Relaxed structures from a DFT study of a Ge dangling bond (backed by three Ge) near the interface of Al2O3 on Ge(001)

They can include metastable forms and reference structures, such as a clean host or a free molecule. Learned potentials proposed many of the starting structures, and made any amorphous part.

A reaction's end (Al52Ge96H5O90, charge +1), relaxed in r2SCAN:
243
Lattice="11.3521 0 0 0 11.3521 0 0.9681 0.4424 29.8057" pbc="T T T"
O 8.488 8.696 0.046
Ge 5.03 10.568 0.428
Ge 2.035 1.903 0.514
Ge 4.349 4.217 0.484
Ge 7.486 1.422 0.723
Ge 10.617 4.876 0.781
Ge 1.085 6.545 0.818
Ge 7.441 7.389 0.824
Ge 9.846 9.663 0.866
Ge 3.33 0.276 1.881
Ge 0.306 3.009 1.932
Ge 6.002 2.975 1.91
Ge 3.057 5.724 1.985
Ge 5.829 8.775 1.963
Ge 8.856 5.846 2.135
Ge 0.226 8.459 2.083
Ge 8.772 0.033 2.196
Ge 1.749 10.101 3.232
Ge 4.472 7.238 3.338
Ge 10.289 1.526 3.392
Ge 7.351 4.409 3.402
Ge 4.617 1.601 3.462
Ge 1.752 4.279 3.486
Ge 7.324 9.975 3.542
Ge 10.184 7.232 3.646
Ge 0.365 0.116 4.789
Ge 8.806 2.948 4.789
Ge 5.932 5.844 4.798
Ge 3.079 8.659 4.767
Ge 5.969 0.129 4.884
Ge 3.166 2.929 4.913
Ge 0.309 5.732 4.882
Ge 8.762 8.642 4.991
Ge 1.7 7.223 6.248
Ge 4.517 10.042 6.234
Ge 1.737 1.501 6.295
Ge 7.412 1.542 6.27
Ge 10.217 4.335 6.263
Ge 4.556 4.413 6.265
Ge 7.343 7.186 6.319
Ge 10.251 10.094 6.264
Ge 8.834 0.138 7.698
Ge 0.284 2.931 7.683
Ge 5.976 2.972 7.665
Ge 3.128 5.815 7.678
Ge 8.801 5.754 7.678
Ge 0.273 8.626 7.67
Ge 5.93 8.644 7.684
Ge 3.144 11.434 7.696
Ge 4.571 1.525 9.095
Ge 10.236 1.541 9.131
Ge 1.709 4.371 9.098
Ge 7.396 4.353 9.101
Ge 4.533 7.224 9.104
Ge 10.207 7.191 9.099
Ge 1.701 10.03 9.079
Ge 7.383 10.053 9.097
Ge 3.115 2.914 10.509
Ge 8.782 2.93 10.531
Ge 5.984 5.804 10.471
Ge 11.639 5.784 10.533
Ge 3.096 8.627 10.496
Ge 8.777 8.601 10.516
Ge 6.007 11.495 10.544
Ge 11.676 11.461 10.497
Ge 4.587 4.351 11.841
Ge 10.204 4.337 11.927
Ge 4.504 10.064 11.871
Ge 10.225 10.062 11.858
Ge 1.713 1.489 11.989
Ge 7.425 1.54 12.034
Ge 1.694 7.245 11.953
Ge 7.346 7.189 11.967
Ge 3.171 5.749 13.222
Ge 5.885 8.676 13.298
Ge 11.609 8.721 13.334
Ge 11.549 2.853 13.37
Ge 5.942 3.002 13.377
Ge 8.784 5.726 13.355
Ge 3.186 11.441 13.415
Ge 8.898 11.407 13.384
Ge 1.749 4.301 14.573
Ge 4.503 7.166 14.702
Ge 10.166 7.279 14.673
Ge 7.255 10.146 14.684
Ge 4.743 1.407 14.835
Ge 7.501 4.214 14.875
Ge 1.681 10.087 14.869
Ge 10.262 1.439 14.997
Ge 11.745 5.863 15.821
Ge 6.292 6.031 15.947
Ge 3.011 2.729 15.979
Ge 8.531 8.577 15.994
Ge 2.798 8.302 16.112
Ge 8.264 2.213 16.189
Ge 6.419 0.403 16.385
Ge 0.62 0.333 16.528
O 7.454 7.224 16.688
O 1.495 7.035 16.812
O 1.73 1.844 17.048
H 11.054 5.161 17.005
O 3.543 9.125 17.437
O 9.104 9.467 17.366
O 3.364 3.624 17.517
O 6.08 3.231 17.586
O 5.636 5.935 17.653
O 8.725 2.501 17.949
O 11.667 10.988 18.08
Al 4.914 4.353 18.156
O 6.451 9.173 18.182
Al 1.783 3.152 18.514
Al 6.578 7.363 18.496
Al 0.993 6.751 18.578
Al 4.75 9.176 18.64
H 4.991 1.385 18.798
O 1.709 5.103 18.812
Al 7.079 2.592 18.878
O 11.398 3.061 18.96
Al 8.359 9.344 18.965
O 1.271 8.318 19.191
O 10.751 6.195 19.335
O 5.764 1.349 19.367
O 8.112 7.562 19.374
Al 11.687 9.762 19.37
Al 9.854 2.217 19.497
O 5.033 7.703 19.563
O 4.444 4.706 19.786
O 10.055 9.142 19.835
O 4.436 10.446 19.861
Al 11.162 4.559 20.04
O 7.7 10.61 20.045
O 8.133 1.77 20.138
O 6.936 3.881 20.099
O 2.516 2.972 20.159
Al 6.046 11.189 20.243
Al 2.738 4.883 20.303
Al 9.769 7.412 20.309
O 10.284 0.701 20.565
O 9.719 3.716 20.633
O 1.354 10.695 20.683
O 2.962 6.532 21.049
Al 3.084 10.489 21.065
Al 5.649 4.456 21.16
Al 4.497 7.502 21.243
Al 8.573 0.35 21.29
O 1.071 4.892 21.266
Al 8.162 3.223 21.358
Al 11.634 0.443 21.649
O 5.63 6.158 21.689
O 11.19 7.341 21.731
O 8.766 6.987 21.807
Al 2.682 2.423 21.858
Al 1.404 6.533 21.916
O 3.425 0.677 21.992
O 4.504 3.369 22.043
O 3.522 9.01 21.983
O 6.21 11.513 21.975
O 6.258 8.542 22.122
O 0.957 1.909 22.328
Al 7.063 6.989 22.286
O 8.602 1.779 22.447
O 7.237 4.273 22.461
O 8.499 10.407 22.668
Al 4.869 0.618 23.046
Al 10.027 7.126 23.038
Al 6.762 9.906 23.109
O 11.273 10.93 23.171
O 2.54 3.272 23.522
O 1.815 6.551 23.561
Al 4.262 3.513 23.789
Al 3.842 9.1 23.754
O 5.093 10.416 23.879
O 7.377 6.479 23.972
Al 9.751 10.291 23.97
Al 0.875 2.686 24.065
Al 8.78 1.864 24.15
Al 7.085 4.632 24.155
O 10.397 5.803 24.195
O 9.969 8.485 24.156
O 4.804 1.869 24.287
O 10.25 2.867 24.405
O 4.406 7.634 24.399
O 5.27 4.791 24.564
O 2.572 10.041 24.646
Al 1.038 10.954 24.589
O 7.314 2.742 24.651
Al 12.148 5.94 24.728
O 7.13 9.179 24.842
O 8.994 11.638 24.966
O 1.324 1.271 25.102
O 12.125 4.236 25.247
Al 9.966 4.405 25.276
Al 7.61 7.523 25.365
Al 4.834 6.374 25.454
O 11.176 10.099 25.577
O 8.179 4.705 25.686
Al 10.693 8.274 25.908
Al 5.157 1.461 26
O 12.035 7.088 26.043
O 6.571 0.427 26.209
Al 6.415 10.01 26.291
Al 7.33 3.236 26.354
O 6.307 6.912 26.45
O 9.022 7.629 26.399
Al 3.232 10.152 26.375
O 3.709 0.62 26.467
Al 8.399 11.699 26.721
O 5.586 3.046 26.825
O 2.828 3.185 26.84
O 3.787 5.767 26.755
Al 2.131 1.488 26.851
Al 1.123 3.931 27.018
O 2.781 8.498 26.98
O 4.872 9.643 26.957
O 8.478 2.163 27.054
O 10.338 4.171 27.068
O 1.677 10.976 27.223
Al 2.126 6.831 27.317
O 7.923 9.973 27.32
O 11.891 2.3 27.444
Al 11.259 10.535 27.43
Al 4.204 4.125 27.514
H 9.955 4.847 27.638
O 10.689 8.886 27.637
O 10.002 11.737 27.557
Al 10.143 2.186 27.843
O 1.433 5.334 27.9
Al 8.961 8.637 27.956
Al 6.333 6.823 28.244
Al 3.89 8.63 28.465
O 5.868 5.138 28.638
O 2.511 1.356 28.943
O 7.986 7.35 28.879
H 5.573 10.552 28.866
O 2.612 7.353 29.01
Al 2.1 11.015 29.003
O 5.298 7.856 29.085
H 10.922 4.999 29.276
O 11.738 10.752 29.292
O 4.043 3.612 29.394
O 9.651 2.595 29.479
O 3.309 9.955 29.461
O 7.32 0.77 29.677

A reaction's end (Al52Ge96H5O90, charge +1), relaxed in HSE06:
243
Lattice="11.3521 0 0 0 11.3521 0 0.9681 0.4424 29.8057" pbc="T T T"
O 8.532 8.76 0.081
Ge 2.08 1.96 0.533
Ge 4.404 4.239 0.475
Ge 4.977 10.598 0.462
Ge 7.478 1.422 0.676
Ge 10.678 4.835 0.749
Ge 7.218 7.724 0.677
Ge 1.097 6.553 0.808
Ge 9.889 9.722 0.871
H 8.006 6.404 1.283
Ge 3.338 0.334 1.928
Ge 5.98 2.928 1.91
Ge 0.358 3.012 1.964
Ge 3.093 5.739 1.953
Ge 0.257 8.482 2.066
Ge 5.749 8.909 2.145
Ge 8.798 0.089 2.184
Ge 9.065 5.627 2.374
Ge 1.77 10.111 3.246
Ge 10.313 1.546 3.417
Ge 4.465 7.21 3.388
Ge 4.657 1.598 3.521
Ge 1.796 4.317 3.492
Ge 7.318 4.327 3.456
Ge 7.398 10.042 3.592
Ge 10.257 7.281 3.691
Ge 0.386 0.124 4.808
Ge 8.83 2.932 4.846
Ge 5.956 5.841 4.834
Ge 3.095 8.675 4.799
Ge 6.001 0.142 4.946
Ge 3.188 2.947 4.932
Ge 0.359 5.743 4.917
Ge 8.789 8.655 5.028
Ge 1.755 1.519 6.31
Ge 7.433 1.548 6.337
Ge 4.576 4.417 6.301
Ge 10.238 4.358 6.287
Ge 1.726 7.245 6.291
Ge 7.364 7.196 6.345
Ge 4.538 10.05 6.268
Ge 10.28 10.11 6.295
Ge 8.861 0.143 7.74
Ge 0.303 2.948 7.699
Ge 5.995 2.988 7.712
Ge 3.152 5.827 7.707
Ge 8.828 5.777 7.708
Ge 0.293 8.643 7.709
Ge 5.95 8.654 7.71
Ge 3.161 11.453 7.718
Ge 4.579 1.54 9.129
Ge 1.72 4.389 9.115
Ge 7.428 4.373 9.131
Ge 4.553 7.24 9.129
Ge 10.224 7.215 9.14
Ge 1.722 10.053 9.108
Ge 7.401 10.062 9.124
Ge 10.259 1.563 9.154
Ge 3.106 2.928 10.531
Ge 6.006 5.822 10.486
Ge 3.112 8.637 10.521
Ge 0.341 11.487 10.519
Ge 6.024 0.156 10.565
Ge 8.821 2.959 10.561
Ge 11.664 5.805 10.561
Ge 8.796 8.633 10.556
Ge 4.575 4.388 11.83
Ge 4.524 10.073 11.888
Ge 10.243 10.108 11.894
Ge 1.701 1.515 12.023
Ge 7.451 1.555 12.037
Ge 10.268 4.34 11.969
Ge 7.362 7.204 11.981
Ge 1.709 7.266 11.99
Ge 5.943 3.036 13.318
Ge 3.186 5.769 13.262
Ge 8.843 5.771 13.34
Ge 5.877 8.661 13.317
Ge 11.633 8.763 13.363
Ge 3.154 11.425 13.403
Ge 8.969 11.507 13.426
Ge 11.562 2.854 13.469
Ge 1.809 4.306 14.641
Ge 7.368 10.087 14.602
Ge 4.657 1.49 14.732
Ge 10.199 7.306 14.695
Ge 7.455 4.323 14.781
Ge 4.477 7.201 14.76
Ge 1.653 10.149 14.922
Ge 10.132 1.62 15.159
Ge 11.779 5.883 15.834
Ge 6.465 0.494 15.975
Ge 6.265 6.056 15.994
Ge 8.557 8.57 16.035
Ge 3.107 2.783 16.104
Ge 2.781 8.352 16.157
Ge 7.926 2.481 16.37
Ge 0.578 0.435 16.559
O 7.462 7.242 16.666
O 1.511 7.056 16.816
H 11.054 5.203 17.01
O 1.768 1.901 17.074
O 6.368 3.136 17.365
O 9.098 9.494 17.379
H 5.965 11.514 17.369
O 3.595 9.121 17.456
O 3.575 3.54 17.638
O 5.785 5.841 17.715
O 8.7 2.335 18.038
O 11.709 10.985 18.064
O 6.479 9.149 18.195
Al 5.246 4.216 18.389
Al 6.599 7.347 18.541
Al 1.837 3.142 18.562
Al 0.988 6.75 18.58
Al 4.786 9.172 18.68
O 1.681 5.081 18.795
Al 7.04 2.397 18.96
O 11.407 3.055 18.962
Al 8.349 9.36 18.984
O 5.784 1.249 19.195
O 1.26 8.319 19.172
O 10.747 6.2 19.314
O 8.138 7.567 19.383
Al 11.693 9.771 19.365
Al 9.862 2.222 19.516
O 5.057 7.672 19.562
O 6.592 3.929 19.725
O 4.358 4.769 19.814
O 10.061 9.154 19.826
O 4.453 10.386 19.916
Al 11.195 4.572 20.012
O 7.707 10.645 20.042
O 2.484 3.003 20.212
Al 6.023 11.277 20.206
O 8.108 1.874 20.318
Al 2.701 4.916 20.317
Al 9.785 7.426 20.314
O 10.266 0.697 20.533
O 9.756 3.734 20.652
O 1.355 10.689 20.677
Al 5.608 4.416 21.122
O 2.946 6.565 21.068
Al 3.092 10.468 21.072
Al 4.516 7.486 21.246
O 1.054 4.954 21.264
Al 8.558 11.662 21.319
Al 11.621 0.436 21.628
Al 8.388 3.117 21.569
O 5.643 6.116 21.681
O 11.16 7.36 21.701
O 8.77 6.97 21.806
Al 2.716 2.383 21.858
Al 1.387 6.597 21.908
O 3.436 0.643 22.006
O 4.551 3.29 22.046
O 3.508 8.983 21.991
O 6.24 11.496 21.984
O 6.232 8.498 22.099
O 0.962 1.887 22.31
O 7.247 4.202 22.318
Al 7.064 6.967 22.256
O 8.806 1.674 22.541
O 8.492 10.339 22.65
Al 10.036 7.093 23.036
Al 4.889 0.586 23.052
Al 6.749 9.869 23.073
O 11.269 10.884 23.133
O 2.565 3.242 23.485
O 1.7 6.687 23.57
Al 3.846 9.058 23.743
Al 4.285 3.447 23.788
O 7.373 6.421 23.927
Al 9.752 10.247 23.929
O 5.104 10.368 23.87
Al 0.887 2.686 24.028
Al 7.098 4.571 24.075
O 10.014 8.458 24.146
Al 8.863 1.832 24.249
O 10.373 5.783 24.225
O 4.814 1.82 24.297
O 10.289 2.889 24.41
O 4.408 7.589 24.386
O 7.367 2.749 24.546
O 5.287 4.757 24.51
Al 1.043 10.906 24.532
O 2.584 10.014 24.627
Al 12.119 5.911 24.709
O 7.124 9.108 24.806
O 1.307 1.226 25.033
O 9.031 11.565 24.96
O 0.862 4.23 25.176
Al 7.612 7.455 25.33
Al 9.924 4.389 25.376
Al 4.874 6.319 25.411
O 8.145 4.697 25.649
O 11.228 10.056 25.567
Al 10.727 8.25 25.89
Al 5.163 1.47 26.036
O 12.021 6.976 26.124
O 6.569 11.734 26.145
Al 6.394 9.982 26.216
Al 7.298 3.221 26.295
O 9.035 7.616 26.346
Al 3.238 10.148 26.346
O 6.315 6.871 26.437
O 3.708 0.583 26.451
Al 2.1 1.436 26.719
O 2.744 3.092 26.67
O 3.759 5.87 26.724
Al 8.391 11.672 26.682
O 5.66 2.968 26.807
O 8.503 2.133 26.893
Al 0.894 3.832 26.949
O 10.436 4.045 27.038
O 2.749 8.512 26.962
O 4.872 9.611 26.956
O 1.684 10.975 27.218
Al 2.134 6.836 27.259
O 7.897 9.967 27.269
Al 11.254 10.561 27.405
O 11.923 2.156 27.472
Al 3.432 4.347 27.616
O 10.681 8.896 27.617
O 9.972 11.727 27.552
Al 10.127 2.259 27.74
Al 8.956 8.661 27.815
O 1.752 5.087 27.874
Al 6.327 6.823 28.226
Al 3.862 8.63 28.422
O 7.92 7.556 28.824
O 6.262 5.213 28.894
H 5.593 10.421 28.942
O 2.577 1.364 29.034
O 2.52 7.337 28.968
Al 2.122 11.045 28.978
O 5.209 7.777 29.065
H 10.898 5.028 29.256
O 11.761 10.762 29.287
O 9.595 2.574 29.411
O 3.96 3.775 29.377
O 3.287 9.932 29.455
O 7.301 0.726 29.726

A reaction's end (Al52Ge96H5O90, charge +1), relaxed in HSE06:
243
Lattice="11.3521 0 0 0 11.3521 0 0.9681 0.4424 29.8057" pbc="T T T"
O 8.539 8.735 0.106
Ge 10.455 4.732 0.255
Ge 4.994 10.557 0.43
Ge 4.337 4.253 0.487
Ge 2.005 1.977 0.558
Ge 7.492 1.404 0.68
Ge 0.963 6.423 0.761
Ge 7.486 7.422 0.827
Ge 9.89 9.69 0.866
Ge 3.326 0.314 1.904
Ge 5.979 2.963 1.92
Ge 0.232 3.16 1.885
Ge 3.034 5.782 1.975
Ge 8.929 5.762 1.999
Ge 5.844 8.79 1.98
Ge 0.283 8.44 2.06
Ge 8.805 0.066 2.221
Ge 1.751 10.119 3.21
Ge 7.362 4.446 3.337
Ge 4.471 7.259 3.325
Ge 10.322 1.592 3.357
Ge 4.633 1.606 3.475
Ge 1.746 4.317 3.456
Ge 7.33 10.014 3.53
Ge 10.158 7.215 3.553
Ge 0.366 0.142 4.781
Ge 8.807 2.991 4.772
Ge 5.94 5.86 4.786
Ge 3.082 8.69 4.774
Ge 5.981 0.152 4.924
Ge 3.169 2.966 4.912
Ge 0.301 5.761 4.866
Ge 8.783 8.648 4.965
Ge 10.215 4.372 6.247
Ge 1.693 7.248 6.225
Ge 4.519 10.062 6.238
Ge 10.256 10.113 6.239
Ge 1.74 1.533 6.277
Ge 7.43 1.583 6.262
Ge 4.571 4.435 6.256
Ge 7.35 7.212 6.295
Ge 3.145 0.115 7.706
Ge 8.843 0.163 7.698
Ge 0.287 2.966 7.68
Ge 5.988 3.001 7.685
Ge 3.127 5.841 7.673
Ge 8.81 5.793 7.688
Ge 0.281 8.656 7.679
Ge 5.939 8.664 7.691
Ge 4.571 1.555 9.098
Ge 10.242 1.573 9.121
Ge 1.71 4.404 9.087
Ge 7.415 4.386 9.105
Ge 4.533 7.249 9.094
Ge 10.216 7.228 9.107
Ge 1.707 10.061 9.082
Ge 7.389 10.081 9.088
Ge 3.103 2.946 10.519
Ge 5.989 5.833 10.474
Ge 11.653 5.819 10.55
Ge 3.099 8.648 10.514
Ge 8.788 8.655 10.539
Ge 11.679 11.5 10.506
Ge 6.01 0.166 10.552
Ge 8.812 2.971 10.551
Ge 4.57 4.399 11.825
Ge 4.515 10.082 11.875
Ge 10.24 10.117 11.882
Ge 1.702 1.524 11.998
Ge 7.441 1.561 12.019
Ge 10.264 4.349 11.954
Ge 7.353 7.22 11.957
Ge 1.702 7.271 11.978
Ge 5.941 3.043 13.324
Ge 3.179 5.776 13.269
Ge 8.839 5.788 13.332
Ge 5.87 8.671 13.319
Ge 11.626 8.772 13.365
Ge 3.145 11.435 13.405
Ge 8.961 11.517 13.425
Ge 11.567 2.866 13.463
Ge 1.805 4.313 14.65
Ge 7.365 10.093 14.602
Ge 4.651 1.496 14.735
Ge 10.195 7.314 14.696
Ge 7.462 4.333 14.772
Ge 4.475 7.209 14.759
Ge 1.648 10.153 14.918
Ge 10.139 1.633 15.137
Ge 11.772 5.89 15.845
Ge 6.448 0.483 15.987
Ge 6.271 6.064 16.008
Ge 8.555 8.58 16.045
Ge 3.107 2.793 16.119
Ge 2.773 8.353 16.177
Ge 7.885 2.49 16.406
Ge 0.583 0.448 16.583
O 7.468 7.246 16.665
O 1.508 7.058 16.827
H 11.047 5.208 17.019
O 1.768 1.91 17.089
O 6.372 3.14 17.376
O 9.095 9.505 17.386
H 5.946 11.518 17.385
O 3.595 9.121 17.467
O 3.585 3.544 17.65
O 5.793 5.846 17.728
O 8.698 2.328 18.05
O 11.714 10.989 18.077
O 6.474 9.143 18.203
Al 5.245 4.225 18.412
Al 1.837 3.152 18.586
Al 0.99 6.748 18.602
Al 6.596 7.351 18.572
Al 4.783 9.17 18.699
O 1.692 5.084 18.805
Al 7.045 2.394 18.99
O 11.406 3.058 18.98
Al 8.36 9.36 18.999
O 5.798 1.234 19.187
O 1.265 8.322 19.174
O 10.75 6.196 19.331
O 8.145 7.568 19.39
Al 11.7 9.773 19.387
Al 9.864 2.215 19.546
O 5.057 7.672 19.584
O 6.584 3.928 19.731
O 4.361 4.777 19.833
O 10.068 9.15 19.833
O 4.456 10.387 19.93
Al 11.192 4.571 20.039
O 7.714 10.641 20.051
O 2.492 3.008 20.228
Al 6.03 11.272 20.22
O 8.111 1.878 20.343
Al 2.705 4.922 20.339
Al 9.789 7.425 20.337
O 10.267 0.689 20.553
O 9.76 3.728 20.68
O 1.361 10.686 20.693
Al 5.617 4.418 21.145
O 2.949 6.571 21.085
Al 3.099 10.468 21.095
O 1.058 4.96 21.276
Al 4.524 7.49 21.277
Al 8.547 11.65 21.352
Al 8.402 3.107 21.61
Al 11.622 0.429 21.654
O 5.652 6.117 21.698
O 11.16 7.362 21.718
O 8.772 6.966 21.821
Al 2.727 2.38 21.874
Al 1.391 6.603 21.93
O 3.453 0.645 22.013
O 3.514 8.984 22.009
O 6.265 11.513 21.988
O 4.563 3.289 22.062
O 6.241 8.498 22.114
O 0.972 1.882 22.318
O 7.256 4.202 22.333
Al 7.07 6.967 22.291
O 8.812 1.659 22.566
O 8.5 10.325 22.673
Al 4.91 0.59 23.06
Al 10.035 7.088 23.059
Al 6.761 9.854 23.11
O 11.276 10.872 23.153
O 2.577 3.236 23.494
O 1.704 6.692 23.588
Al 4.297 3.445 23.811
Al 3.859 9.058 23.765
O 5.116 10.368 23.863
Al 0.899 2.676 24.041
O 7.387 6.425 23.957
Al 9.762 10.232 23.963
Al 7.109 4.569 24.098
O 10.383 5.771 24.231
O 10.001 8.441 24.178
O 4.829 1.816 24.312
Al 8.87 1.818 24.277
O 10.3 2.875 24.411
O 4.43 7.583 24.383
O 5.303 4.758 24.525
O 7.378 2.743 24.56
O 2.594 10.006 24.646
Al 1.05 10.892 24.559
Al 12.126 5.911 24.728
O 7.134 9.105 24.833
O 1.322 1.216 25.04
O 9.033 11.551 24.981
O 0.872 4.223 25.174
Al 9.94 4.374 25.376
Al 4.896 6.329 25.435
Al 7.631 7.455 25.375
O 11.225 10.042 25.582
O 8.163 4.688 25.658
Al 10.713 8.237 25.939
Al 5.177 1.458 26.054
O 12.022 6.969 26.144
O 6.581 11.721 26.166
Al 7.313 3.216 26.315
Al 6.411 9.967 26.261
O 9.036 7.621 26.407
Al 3.246 10.138 26.372
O 3.72 0.575 26.466
O 6.325 6.885 26.475
Al 2.12 1.428 26.733
O 2.764 3.086 26.667
O 3.758 5.866 26.713
Al 8.397 11.656 26.709
O 5.672 2.961 26.818
O 8.516 2.123 26.907
Al 0.916 3.816 26.946
O 10.456 4.017 27.03
O 2.748 8.51 26.991
O 4.874 9.601 26.951
O 1.69 10.968 27.227
Al 2.152 6.829 27.267
O 7.907 9.955 27.314
Al 11.264 10.548 27.423
O 11.943 2.144 27.47
Al 3.463 4.339 27.619
O 9.986 11.717 27.552
Al 10.152 2.234 27.742
O 10.692 8.892 27.653
O 1.769 5.073 27.862
Al 8.962 8.655 27.926
Al 6.353 6.865 28.282
H 8.998 4.861 28.502
Al 3.848 8.616 28.47
H 8.343 4.911 28.855
O 6.108 5.236 28.865
O 7.963 7.495 28.908
H 5.537 10.529 28.87
O 2.571 1.367 29.04
O 2.565 7.293 28.984
Al 2.117 11.05 28.993
O 5.246 7.85 29.099
O 11.756 10.775 29.298
O 9.65 2.506 29.43
O 3.933 3.757 29.395
O 3.276 9.937 29.474
O 7.302 0.734 29.732
